Relaxed surfaces of MgCd2S3 (Cmc21)

Miller indices refer to the conventional cell with roughly a = 12.4 Å, b = 7.2 Å, c = 6.7 Å. A slab's termination, or an adsorbate's site, needn't be the most stable one. Unless it was free, the lattice is the bulk crystal's, which may come from another functional.

A (110) slab (8 Cd, 4 Mg and 12 S atoms), relaxed in r2SCAN+rVV10:
24
Lattice="6.649 0 0 0 7.0927 0 0 0 24.753" pbc="T T F"
S 0.876 3.986 7.057
S 4.102 6.56 7.101
Mg 3.119 4.467 7.63
Cd 6.427 6.084 7.691
Cd 3.399 0.596 9.221
Cd 0.082 2.927 9.186
S 4.165 3.025 9.259
S 0.841 0.516 9.386
S 0.841 4.184 11.302
Cd 3.393 4.168 11.408
Mg 0.061 6.501 11.421
S 4.262 6.559 11.364
Mg 3.386 0.591 13.332
Cd 0.068 2.924 13.345
S 0.938 0.534 13.389
S 4.165 2.908 13.451
S 4.166 6.577 15.367
S 0.84 4.067 15.494
Cd 0.075 6.496 15.532
Cd 3.407 4.166 15.567
Cd 3.103 1.008 17.062
Mg 6.444 2.625 17.123
S 0.777 0.533 17.652
S 4.201 3.106 17.696

A (100) slab (12 Cd, 6 Mg and 18 S atoms), relaxed in r2SCAN+rVV10 with the first 12 atoms held:
36
Lattice="6.649 0 0 0 7.095 0 0 0 30.7197" pbc="T T F"
Cd 3.333 1.197 13.332
Cd 0.008 5.898 13.332
S 0.79 1.213 13.372
S 4.114 5.882 13.372
Mg 0.002 2.381 15.36
S 4.211 2.442 15.36
S 0.886 4.653 15.36
Mg 3.326 4.714 15.36
S 0.79 1.213 17.348
S 4.114 5.882 17.348
Cd 3.333 1.197 17.388
Cd 0.008 5.898 17.388
S 4.005 2.203 7.091
S 0.681 4.892 7.091
Cd 6.328 2.728 7.636
Cd 3.003 4.367 7.636
Mg 3.308 1.138 9.144
Mg 6.633 5.957 9.144
S 0.85 1.149 9.215
S 4.175 5.946 9.215
S 4.088 2.31 11.179
S 0.763 4.785 11.179
Cd 6.637 2.367 11.277
Cd 3.312 4.728 11.277
Cd 6.637 2.367 19.442
Cd 3.312 4.728 19.442
S 4.088 2.31 19.541
S 0.763 4.785 19.541
S 0.85 1.149 21.505
S 4.175 5.946 21.505
Mg 3.308 1.138 21.576
Mg 6.633 5.957 21.576
Cd 6.328 2.728 23.084
Cd 3.003 4.367 23.084
S 4.005 2.203 23.629
S 0.681 4.892 23.629
